Relaxed structures from a DFT study of V on Ru's site at the I2 stacking fault on (0001) in Ru (P63/mmc)

They can include metastable forms and reference structures, such as a clean host or a free molecule. Learned potentials proposed many of the starting structures, and made any amorphous part.

A guest at one site (Ru143V), relaxed in r2SCAN:
144
Lattice="8.1128 -4.6839 0 0 9.3679 0 -1.3521 -0.7807 25.6536" pbc="T T T"
Ru 6.762 -3.901 2.089
Ru 2.705 -1.561 2.089
Ru 5.411 -1.561 2.088
Ru 1.353 0.781 2.096
Ru 4.058 0.783 2.089
Ru 6.762 0.782 2.09
Ru 0 3.123 2.089
Ru 2.707 3.123 2.089
Ru 5.409 3.123 2.088
Ru 1.354 5.466 2.088
Ru 4.058 5.465 2.09
Ru 0.003 7.807 2.089
Ru 4.061 -2.341 4.222
Ru 6.765 -2.34 4.228
Ru 0.005 0.003 4.223
Ru 2.708 0.003 4.223
Ru 5.414 0.002 4.221
Ru 1.356 2.344 4.223
Ru 4.059 2.344 4.229
Ru 6.764 2.343 4.222
Ru 0.003 4.688 4.222
Ru 2.709 4.687 4.221
Ru 5.411 4.686 4.222
Ru 1.356 7.028 4.228
Ru 6.762 -3.9 6.357
Ru 2.703 -1.562 6.357
Ru 5.409 -1.561 6.365
Ru 1.353 0.781 6.372
Ru 4.057 0.783 6.359
Ru 6.761 0.781 6.362
Ru -0.001 3.121 6.357
Ru 2.707 3.122 6.359
Ru 5.409 3.123 6.365
Ru 1.353 5.465 6.365
Ru 4.057 5.465 6.362
Ru 0.003 7.806 6.357
Ru 4.059 -2.341 8.472
Ru 6.768 -2.344 8.482
Ru 0.011 0.006 8.483
Ru 2.697 0.006 8.485
Ru 5.411 0.001 8.472
Ru 1.354 2.332 8.485
Ru 4.054 2.34 8.481
Ru 6.763 2.344 8.472
Ru 0.002 4.685 8.472
Ru 2.707 4.685 8.472
Ru 5.411 4.686 8.472
Ru 1.354 7.033 8.482
Ru 6.751 -3.91 10.61
Ru 2.699 -1.566 10.609
Ru 5.397 -1.564 10.605
V 1.339 0.773 10.621
Ru 4.047 0.772 10.609
Ru 6.75 0.775 10.608
Ru -0.007 3.12 10.609
Ru 2.693 3.119 10.609
Ru 5.402 3.119 10.606
Ru 1.344 5.456 10.605
Ru 4.046 5.458 10.608
Ru -0.011 7.802 10.61
Ru 5.426 -3.111 12.838
Ru 1.363 -0.778 12.828
Ru 4.057 -0.771 12.833
Ru 6.768 -0.784 12.837
Ru 0.008 1.569 12.828
Ru 2.712 1.566 12.827
Ru 5.412 1.573 12.836
Ru 1.361 3.899 12.833
Ru 4.068 3.9 12.836
Ru 6.778 3.913 12.835
Ru 0.018 6.255 12.838
Ru 2.706 6.253 12.837
Ru 4.053 -2.343 14.969
Ru 6.759 -2.344 14.971
Ru 0 0 14.971
Ru 2.701 0 14.971
Ru 5.407 -0.001 14.969
Ru 1.35 2.34 14.971
Ru 4.052 2.339 14.97
Ru 6.759 2.34 14.969
Ru -0.003 4.682 14.969
Ru 2.703 4.683 14.969
Ru 5.406 4.684 14.969
Ru 1.35 7.026 14.971
Ru 5.407 -3.122 17.08
Ru 1.351 -0.78 17.083
Ru 4.056 -0.78 17.079
Ru 6.759 -0.78 17.08
Ru 0 1.56 17.083
Ru 2.703 1.56 17.084
Ru 5.409 1.561 17.08
Ru 1.352 3.902 17.079
Ru 4.056 3.903 17.08
Ru 6.762 3.904 17.079
Ru -0.001 6.244 17.08
Ru 2.704 6.244 17.08
Ru 4.052 -2.344 19.22
Ru 6.756 -2.344 19.221
Ru -0.005 -0.003 19.222
Ru 2.701 -0.002 19.221
Ru 5.405 -0.002 19.221
Ru 1.348 2.34 19.221
Ru 4.053 2.34 19.22
Ru 6.757 2.34 19.221
Ru -0.004 4.682 19.22
Ru 2.701 4.682 19.221
Ru 5.405 4.682 19.221
Ru 1.348 7.023 19.221
Ru 5.407 -3.123 21.356
Ru 1.351 -0.782 21.356
Ru 4.055 -0.782 21.354
Ru 6.759 -0.781 21.354
Ru -0.001 1.561 21.356
Ru 2.704 1.561 21.357
Ru 5.407 1.56 21.354
Ru 1.351 3.903 21.354
Ru 4.055 3.902 21.354
Ru 6.759 3.902 21.355
Ru -0.001 6.244 21.356
Ru 2.703 6.244 21.354
Ru 4.054 -2.343 23.484
Ru 6.758 -2.343 23.483
Ru -0.002 -0.001 23.483
Ru 2.702 -0.001 23.484
Ru 5.406 -0.001 23.486
Ru 1.35 2.341 23.484
Ru 4.054 2.341 23.484
Ru 6.759 2.341 23.484
Ru -0.002 4.683 23.484
Ru 2.702 4.682 23.486
Ru 5.406 4.683 23.484
Ru 1.35 7.024 23.483
Ru 2.706 -3.122 25.613
Ru 5.411 -3.121 25.614
Ru -1.349 -0.779 25.613
Ru 1.354 -0.779 25.613
Ru 4.059 -0.779 25.613
Ru 0.002 1.562 25.613
Ru 2.706 1.563 25.614
Ru 5.412 1.563 25.613
Ru -1.35 3.905 25.613
Ru 1.355 3.904 25.613
Ru 4.059 3.905 25.613
Ru 0.002 6.247 25.614

A guest at one site (Ru143V), relaxed in r2SCAN:
144
Lattice="8.1128 -4.6839 0 0 9.3679 0 -1.3521 -0.7807 25.6536" pbc="T T T"
Ru 6.762 -3.903 2.092
Ru 2.704 -1.56 2.092
Ru 5.409 -1.559 2.087
Ru 1.353 0.781 2.093
Ru 4.059 0.781 2.087
Ru 6.762 0.78 2.087
Ru 0.001 3.122 2.092
Ru 2.706 3.124 2.087
Ru 5.411 3.124 2.092
Ru 1.354 5.464 2.087
Ru 4.057 5.465 2.087
Ru 0.001 7.808 2.092
Ru 4.06 -2.34 4.224
Ru 6.767 -2.336 4.218
Ru 0.003 0.002 4.239
Ru 2.71 -0.002 4.218
Ru 5.412 0.002 4.223
Ru 1.353 2.348 4.218
Ru 4.06 2.344 4.225
Ru 6.76 2.344 4.218
Ru 0.004 4.686 4.224
Ru 2.708 4.686 4.223
Ru 5.41 4.682 4.218
Ru 1.361 7.028 4.218
Ru 6.77 -3.908 6.369
Ru 2.701 -1.559 6.365
Ru 5.409 -1.563 6.364
Ru 1.344 0.776 6.368
Ru 4.055 0.782 6.364
Ru 6.763 0.782 6.363
Ru 0 3.119 6.365
Ru 2.704 3.121 6.364
Ru 5.413 3.125 6.365
Ru 1.351 5.465 6.364
Ru 4.058 5.466 6.363
Ru 0.001 7.817 6.369
Ru 4.058 -2.34 8.473
Ru 6.774 -2.344 8.475
V 0.004 0.002 8.49
Ru 2.698 -0.007 8.476
Ru 5.411 0.001 8.474
Ru 1.342 2.34 8.476
Ru 4.059 2.343 8.472
Ru 6.76 2.355 8.475
Ru 0.002 4.684 8.473
Ru 2.706 4.685 8.474
Ru 5.419 4.677 8.475
Ru 1.357 7.039 8.475
Ru 6.754 -3.91 10.604
Ru 2.687 -1.563 10.608
Ru 5.397 -1.566 10.603
Ru 1.339 0.773 10.605
Ru 4.048 0.778 10.603
Ru 6.753 0.773 10.603
Ru -0.01 3.108 10.608
Ru 2.698 3.116 10.603
Ru 5.408 3.122 10.608
Ru 1.342 5.457 10.603
Ru 4.046 5.462 10.603
Ru -0.009 7.804 10.604
Ru 5.415 -3.115 12.833
Ru 1.357 -0.774 12.838
Ru 4.066 -0.775 12.839
Ru 6.77 -0.776 12.838
Ru 0.009 1.562 12.838
Ru 2.714 1.567 12.831
Ru 5.419 1.567 12.84
Ru 1.362 3.908 12.839
Ru 4.067 3.91 12.84
Ru 6.773 3.91 12.838
Ru 0.009 6.247 12.833
Ru 2.713 6.251 12.838
Ru 4.056 -2.344 14.966
Ru 6.758 -2.344 14.97
Ru -0.002 -0.001 14.97
Ru 2.702 -0.001 14.969
Ru 5.406 -0.001 14.968
Ru 1.35 2.341 14.969
Ru 4.053 2.34 14.965
Ru 6.759 2.341 14.969
Ru -0.002 4.684 14.966
Ru 2.702 4.683 14.968
Ru 5.407 4.683 14.969
Ru 1.349 7.025 14.97
Ru 5.408 -3.123 17.082
Ru 1.353 -0.782 17.082
Ru 4.056 -0.78 17.082
Ru 6.76 -0.781 17.081
Ru -0.001 1.562 17.082
Ru 2.703 1.561 17.081
Ru 5.408 1.561 17.082
Ru 1.352 3.903 17.082
Ru 4.056 3.903 17.082
Ru 6.759 3.902 17.082
Ru 0 6.245 17.082
Ru 2.704 6.244 17.081
Ru 4.052 -2.343 19.22
Ru 6.757 -2.345 19.222
Ru -0.004 -0.002 19.221
Ru 2.701 -0.001 19.221
Ru 5.405 -0.002 19.22
Ru 1.349 2.34 19.221
Ru 4.054 2.34 19.221
Ru 6.758 2.34 19.223
Ru -0.003 4.681 19.22
Ru 2.7 4.682 19.22
Ru 5.405 4.682 19.223
Ru 1.347 7.024 19.222
Ru 5.407 -3.122 21.355
Ru 1.352 -0.782 21.354
Ru 4.055 -0.781 21.355
Ru 6.76 -0.782 21.354
Ru -0.001 1.561 21.354
Ru 2.704 1.561 21.355
Ru 5.407 1.56 21.354
Ru 1.351 3.903 21.355
Ru 4.055 3.902 21.354
Ru 6.76 3.903 21.356
Ru 0 6.243 21.355
Ru 2.703 6.245 21.354
Ru 4.054 -2.343 23.484
Ru 6.758 -2.344 23.485
Ru -0.003 -0.002 23.483
Ru 2.702 -0.001 23.485
Ru 5.407 -0.001 23.484
Ru 1.35 2.341 23.485
Ru 4.055 2.341 23.484
Ru 6.759 2.342 23.484
Ru -0.002 4.682 23.484
Ru 2.702 4.683 23.484
Ru 5.408 4.682 23.484
Ru 1.349 7.025 23.485
Ru 2.706 -3.121 25.613
Ru 5.412 -3.121 25.614
Ru -1.35 -0.779 25.622
Ru 1.354 -0.78 25.614
Ru 4.059 -0.779 25.614
Ru 0.001 1.563 25.614
Ru 2.707 1.563 25.613
Ru 5.41 1.563 25.614
Ru -1.35 3.904 25.613
Ru 1.355 3.905 25.614
Ru 4.059 3.904 25.614
Ru 0.003 6.247 25.614

A guest at one site (Ru143V), relaxed in r2SCAN:
144
Lattice="8.1128 -4.6839 0 0 9.3679 0 -1.3521 -0.7807 25.6536" pbc="T T T"
Ru 6.761 -3.899 2.086
Ru 2.703 -1.563 2.085
Ru 5.409 -1.56 2.09
Ru 1.354 0.782 2.106
Ru 4.06 0.785 2.086
Ru 6.762 0.782 2.088
Ru -0.002 3.123 2.085
Ru 2.71 3.123 2.086
Ru 5.411 3.124 2.089
Ru 1.354 5.465 2.09
Ru 4.058 5.465 2.088
Ru 0.004 7.805 2.086
Ru 4.061 -2.338 4.224
Ru 6.767 -2.34 4.225
Ru 0.011 0.007 4.227
Ru 2.701 0.006 4.229
Ru 5.411 0.001 4.224
Ru 1.356 2.336 4.229
Ru 4.059 2.344 4.225
Ru 6.764 2.346 4.224
Ru 0.006 4.686 4.224
Ru 2.707 4.685 4.224
Ru 5.414 4.685 4.224
Ru 1.357 7.03 4.225
Ru 6.769 -3.894 6.36
Ru 2.694 -1.56 6.361
Ru 5.409 -1.561 6.362
V 1.353 0.781 6.38
Ru 4.05 0.79 6.361
Ru 6.762 0.781 6.363
Ru -0.004 3.113 6.361
Ru 2.709 3.113 6.361
Ru 5.409 3.123 6.362
Ru 1.353 5.465 6.362
Ru 4.057 5.465 6.363
Ru 0.012 7.809 6.36
Ru 4.059 -2.338 8.473
Ru 6.766 -2.342 8.473
Ru 0.01 0.006 8.466
Ru 2.699 0.006 8.465
Ru 5.409 0 8.473
Ru 1.354 2.334 8.465
Ru 4.057 2.342 8.473
Ru 6.763 2.346 8.473
Ru 0.004 4.684 8.473
Ru 2.704 4.684 8.473
Ru 5.413 4.684 8.473
Ru 1.355 7.031 8.473
Ru 6.747 -3.91 10.615
Ru 2.698 -1.571 10.616
Ru 5.397 -1.565 10.603
Ru 1.342 0.775 10.583
Ru 4.053 0.773 10.616
Ru 6.751 0.774 10.607
Ru -0.012 3.122 10.616
Ru 2.696 3.123 10.616
Ru 5.401 3.119 10.604
Ru 1.343 5.456 10.603
Ru 4.046 5.459 10.607
Ru -0.013 7.798 10.615
Ru 5.421 -3.119 12.834
Ru 1.361 -0.777 12.839
Ru 4.064 -0.774 12.834
Ru 6.774 -0.776 12.833
Ru 0.008 1.567 12.839
Ru 2.715 1.568 12.84
Ru 5.414 1.563 12.833
Ru 1.361 3.906 12.834
Ru 4.061 3.907 12.833
Ru 6.774 3.911 12.834
Ru 0.009 6.254 12.834
Ru 2.715 6.254 12.833
Ru 4.054 -2.343 14.97
Ru 6.758 -2.344 14.969
Ru -0.002 -0.001 14.97
Ru 2.702 -0.001 14.97
Ru 5.407 -0.001 14.97
Ru 1.35 2.34 14.97
Ru 4.055 2.341 14.969
Ru 6.759 2.34 14.969
Ru -0.003 4.682 14.97
Ru 2.703 4.683 14.97
Ru 5.406 4.683 14.969
Ru 1.349 7.024 14.969
Ru 5.407 -3.123 17.083
Ru 1.352 -0.781 17.083
Ru 4.056 -0.781 17.082
Ru 6.759 -0.78 17.082
Ru -0.001 1.561 17.083
Ru 2.703 1.561 17.083
Ru 5.408 1.56 17.082
Ru 1.351 3.903 17.082
Ru 4.056 3.904 17.082
Ru 6.759 3.903 17.082
Ru -0.001 6.245 17.083
Ru 2.704 6.244 17.082
Ru 4.052 -2.344 19.221
Ru 6.756 -2.344 19.22
Ru -0.004 -0.003 19.223
Ru 2.7 -0.002 19.221
Ru 5.404 -0.003 19.222
Ru 1.348 2.339 19.221
Ru 4.053 2.34 19.22
Ru 6.757 2.34 19.221
Ru -0.004 4.681 19.221
Ru 2.7 4.681 19.222
Ru 5.405 4.682 19.221
Ru 1.348 7.023 19.22
Ru 5.407 -3.123 21.355
Ru 1.351 -0.782 21.355
Ru 4.055 -0.782 21.355
Ru 6.759 -0.781 21.355
Ru -0.002 1.56 21.355
Ru 2.703 1.561 21.355
Ru 5.407 1.561 21.355
Ru 1.35 3.902 21.355
Ru 4.055 3.903 21.355
Ru 6.759 3.903 21.355
Ru -0.002 6.244 21.355
Ru 2.703 6.244 21.355
Ru 4.054 -2.343 23.485
Ru 6.757 -2.344 23.484
Ru -0.002 -0.001 23.49
Ru 2.701 0 23.484
Ru 5.406 -0.001 23.485
Ru 1.35 2.34 23.484
Ru 4.054 2.341 23.485
Ru 6.76 2.341 23.484
Ru -0.002 4.682 23.485
Ru 2.702 4.683 23.485
Ru 5.407 4.684 23.484
Ru 1.348 7.024 23.484
Ru 2.707 -3.122 25.612
Ru 5.412 -3.122 25.617
Ru -1.349 -0.779 25.616
Ru 1.354 -0.779 25.616
Ru 4.059 -0.779 25.612
Ru 0.002 1.562 25.616
Ru 2.706 1.562 25.616
Ru 5.411 1.562 25.612
Ru -1.35 3.905 25.612
Ru 1.355 3.905 25.612
Ru 4.058 3.905 25.612
Ru 0.002 6.247 25.617

A guest at one site (Ru143V), relaxed in r2SCAN:
144
Lattice="8.1128 -4.6839 0 0 9.3679 0 -1.3521 -0.7807 25.6536" pbc="T T T"
Ru 6.768 -3.894 2.089
Ru 2.696 -1.56 2.089
Ru 5.409 -1.56 2.089
V 1.353 0.781 2.092
Ru 4.052 0.79 2.089
Ru 6.762 0.782 2.089
Ru -0.003 3.115 2.089
Ru 2.71 3.114 2.089
Ru 5.41 3.124 2.088
Ru 1.353 5.465 2.089
Ru 4.058 5.465 2.089
Ru 0.012 7.808 2.089
Ru 4.061 -2.338 4.222
Ru 6.767 -2.341 4.22
Ru 0.012 0.007 4.216
Ru 2.7 0.006 4.214
Ru 5.411 0.001 4.222
Ru 1.355 2.335 4.214
Ru 4.059 2.343 4.22
Ru 6.764 2.346 4.222
Ru 0.006 4.686 4.222
Ru 2.707 4.686 4.222
Ru 5.414 4.685 4.222
Ru 1.357 7.031 4.22
Ru 1.353 0.781 6.346
Ru 6.761 -3.899 6.365
Ru 2.702 -1.563 6.366
Ru 5.408 -1.561 6.361
Ru 4.058 0.785 6.365
Ru 6.761 0.781 6.363
Ru -0.003 3.121 6.366
Ru 2.708 3.122 6.365
Ru 5.41 3.123 6.361
Ru 1.352 5.464 6.361
Ru 4.057 5.465 6.363
Ru 0.003 7.805 6.365
Ru 4.059 -2.342 8.475
Ru 6.764 -2.342 8.472
Ru 0.003 0.002 8.472
Ru 2.705 0.002 8.473
Ru 5.411 0.001 8.476
Ru 1.354 2.342 8.473
Ru 4.057 2.343 8.472
Ru 6.762 2.343 8.476
Ru 0.002 4.686 8.475
Ru 2.706 4.686 8.476
Ru 5.41 4.685 8.476
Ru 1.354 7.028 8.472
Ru 6.751 -3.909 10.607
Ru 2.694 -1.568 10.608
Ru 5.397 -1.565 10.608
Ru 1.341 0.774 10.597
Ru 4.047 0.774 10.608
Ru 6.751 0.775 10.606
Ru -0.011 3.117 10.608
Ru 2.694 3.118 10.608
Ru 5.4 3.118 10.609
Ru 1.343 5.457 10.608
Ru 4.046 5.459 10.606
Ru -0.009 7.801 10.607
Ru 5.42 -3.116 12.839
Ru 1.364 -0.777 12.838
Ru 4.067 -0.777 12.835
Ru 6.771 -0.776 12.837
Ru 0.009 1.57 12.838
Ru 2.715 1.567 12.838
Ru 5.416 1.568 12.837
Ru 1.361 3.91 12.835
Ru 4.066 3.906 12.837
Ru 6.77 3.908 12.836
Ru 0.011 6.252 12.839
Ru 2.713 6.253 12.837
Ru 4.054 -2.343 14.97
Ru 6.759 -2.343 14.97
Ru -0.002 -0.001 14.969
Ru 2.702 -0.001 14.97
Ru 5.406 -0.001 14.97
Ru 1.35 2.34 14.97
Ru 4.054 2.341 14.97
Ru 6.759 2.341 14.969
Ru -0.002 4.682 14.97
Ru 2.702 4.682 14.97
Ru 5.407 4.683 14.969
Ru 1.35 7.025 14.97
Ru 5.408 -3.124 17.082
Ru 1.35 -0.781 17.083
Ru 4.056 -0.781 17.082
Ru 6.76 -0.781 17.082
Ru -0.001 1.56 17.083
Ru 2.703 1.561 17.083
Ru 5.409 1.561 17.082
Ru 1.352 3.903 17.082
Ru 4.056 3.904 17.082
Ru 6.761 3.904 17.082
Ru -0.001 6.246 17.082
Ru 2.704 6.244 17.082
Ru 4.053 -2.344 19.221
Ru 6.755 -2.345 19.222
Ru -0.004 -0.002 19.23
Ru 2.7 -0.001 19.222
Ru 5.405 -0.002 19.222
Ru 1.349 2.339 19.222
Ru 4.052 2.34 19.221
Ru 6.758 2.34 19.222
Ru -0.004 4.682 19.221
Ru 2.701 4.682 19.222
Ru 5.406 4.683 19.222
Ru 1.347 7.023 19.222
Ru 5.407 -3.124 21.358
Ru 1.351 -0.781 21.357
Ru 4.056 -0.781 21.354
Ru 6.759 -0.78 21.353
Ru -0.001 1.561 21.357
Ru 2.702 1.56 21.358
Ru 5.407 1.559 21.354
Ru 1.352 3.904 21.354
Ru 4.054 3.903 21.354
Ru 6.759 3.903 21.357
Ru -0.002 6.245 21.358
Ru 2.704 6.243 21.353
Ru 4.053 -2.343 23.486
Ru 6.754 -2.345 23.48
Ru -0.002 -0.001 23.499
Ru 2.703 0.002 23.481
Ru 5.406 -0.002 23.484
Ru 1.354 2.34 23.481
Ru 4.055 2.341 23.486
Ru 6.762 2.338 23.481
Ru -0.002 4.682 23.486
Ru 2.702 4.683 23.484
Ru 5.405 4.687 23.481
Ru 1.347 7.022 23.48
Ru 2.707 -3.12 25.614
Ru 5.414 -3.122 25.617
Ru -1.342 -0.775 25.62
Ru 1.346 -0.775 25.621
Ru 4.057 -0.781 25.614
Ru 0.002 1.553 25.621
Ru 2.705 1.561 25.616
Ru 5.411 1.565 25.613
Ru -1.348 3.904 25.614
Ru 1.353 3.904 25.614
Ru 4.06 3.903 25.613
Ru 0.003 6.249 25.617

A guest at one site (Ru143V), relaxed in r2SCAN:
144
Lattice="8.1128 -4.6839 0 0 9.3679 0 -1.3521 -0.7807 25.6536" pbc="T T T"
Ru 6.769 -3.906 2.082
Ru 2.704 -1.56 2.086
Ru 5.41 -1.563 2.088
Ru 1.347 0.778 2.083
Ru 4.056 0.783 2.088
Ru 6.764 0.782 2.088
Ru 0.001 3.122 2.086
Ru 2.706 3.121 2.088
Ru 5.411 3.124 2.086
Ru 1.352 5.466 2.088
Ru 4.06 5.467 2.088
Ru 0.002 7.816 2.082
Ru 4.061 -2.34 4.221
Ru 6.768 -2.336 4.227
Ru 0.004 0.002 4.206
Ru 2.71 -0.002 4.226
Ru 5.413 0.002 4.224
Ru 1.353 2.348 4.226
Ru 4.06 2.344 4.222
Ru 6.76 2.345 4.226
Ru 0.004 4.687 4.221
Ru 2.709 4.686 4.224
Ru 5.411 4.682 4.226
Ru 1.361 7.029 4.227
Ru 6.762 -3.903 6.36
Ru 2.704 -1.56 6.36
Ru 5.409 -1.56 6.363
Ru 1.352 0.781 6.36
Ru 4.058 0.781 6.363
Ru 6.761 0.78 6.363
Ru 0.001 3.122 6.36
Ru 2.705 3.124 6.363
Ru 5.41 3.124 6.359
Ru 1.354 5.464 6.363
Ru 4.056 5.465 6.363
Ru 0.001 7.807 6.36
Ru 4.058 -2.341 8.474
Ru 6.764 -2.34 8.474
Ru 0.002 0.001 8.47
Ru 2.706 0 8.474
Ru 5.411 0.001 8.474
Ru 1.353 2.343 8.474
Ru 4.059 2.343 8.474
Ru 6.762 2.344 8.473
Ru 0.002 4.685 8.474
Ru 2.706 4.685 8.474
Ru 5.411 4.684 8.473
Ru 1.356 7.028 8.474
Ru 6.75 -3.908 10.607
Ru 2.694 -1.567 10.607
Ru 5.399 -1.567 10.607
Ru 1.343 0.775 10.608
Ru 4.047 0.776 10.607
Ru 6.752 0.775 10.607
Ru -0.01 3.116 10.607
Ru 2.695 3.117 10.607
Ru 5.399 3.117 10.608
Ru 1.342 5.459 10.607
Ru 4.047 5.46 10.607
Ru -0.009 7.799 10.607
Ru 5.418 -3.115 12.836
Ru 1.362 -0.776 12.836
Ru 4.067 -0.775 12.838
Ru 6.77 -0.775 12.837
Ru 0.009 1.568 12.836
Ru 2.713 1.567 12.835
Ru 5.417 1.566 12.836
Ru 1.362 3.909 12.838
Ru 4.065 3.908 12.836
Ru 6.771 3.909 12.838
Ru 0.011 6.25 12.836
Ru 2.714 6.25 12.837
Ru 4.054 -2.343 14.97
Ru 6.759 -2.344 14.971
Ru -0.003 -0.002 14.97
Ru 2.702 -0.001 14.97
Ru 5.407 -0.001 14.97
Ru 1.35 2.34 14.97
Ru 4.055 2.341 14.97
Ru 6.759 2.342 14.969
Ru -0.002 4.682 14.97
Ru 2.703 4.683 14.97
Ru 5.407 4.682 14.969
Ru 1.35 7.025 14.971
Ru 5.408 -3.123 17.082
Ru 1.351 -0.782 17.083
Ru 4.056 -0.781 17.083
Ru 6.76 -0.782 17.082
Ru -0.002 1.561 17.083
Ru 2.704 1.561 17.082
Ru 5.407 1.562 17.082
Ru 1.352 3.903 17.083
Ru 4.056 3.902 17.082
Ru 6.76 3.903 17.09
Ru 0 6.245 17.082
Ru 2.703 6.245 17.082
Ru 4.052 -2.343 19.22
Ru 6.757 -2.345 19.224
Ru -0.004 -0.002 19.224
Ru 2.701 -0.003 19.22
Ru 5.404 -0.003 19.22
Ru 1.348 2.34 19.22
Ru 4.054 2.34 19.224
Ru 6.756 2.34 19.224
Ru -0.003 4.68 19.22
Ru 2.7 4.682 19.22
Ru 5.404 4.681 19.224
Ru 1.347 7.024 19.224
Ru 5.409 -3.12 21.351
Ru 1.353 -0.785 21.352
Ru 4.055 -0.781 21.354
Ru 6.76 -0.78 21.357
Ru -0.004 1.564 21.352
Ru 2.702 1.56 21.357
Ru 5.403 1.561 21.352
Ru 1.351 3.902 21.354
Ru 4.053 3.899 21.352
Ru 6.759 3.902 21.371
Ru 0.002 6.245 21.351
Ru 2.704 6.244 21.357
Ru 4.054 -2.345 23.485
Ru 6.758 -2.346 23.487
Ru -0.01 -0.006 23.489
Ru 2.7 0 23.486
Ru 5.408 -0.001 23.485
Ru 1.35 2.339 23.486
Ru 4.056 2.342 23.487
Ru 6.759 2.35 23.491
Ru -0.004 4.683 23.485
Ru 2.703 4.684 23.485
Ru 5.414 4.679 23.491
Ru 1.347 7.025 23.487
Ru 2.707 -3.121 25.613
Ru 5.422 -3.123 25.614
V -1.35 -0.779 25.62
Ru 1.348 -0.788 25.614
Ru 4.059 -0.779 25.613
Ru -0.009 1.561 25.614
Ru 2.706 1.562 25.613
Ru 5.407 1.573 25.613
Ru -1.35 3.905 25.613
Ru 1.354 3.904 25.613
Ru 4.066 3.896 25.613
Ru 0.007 6.257 25.614
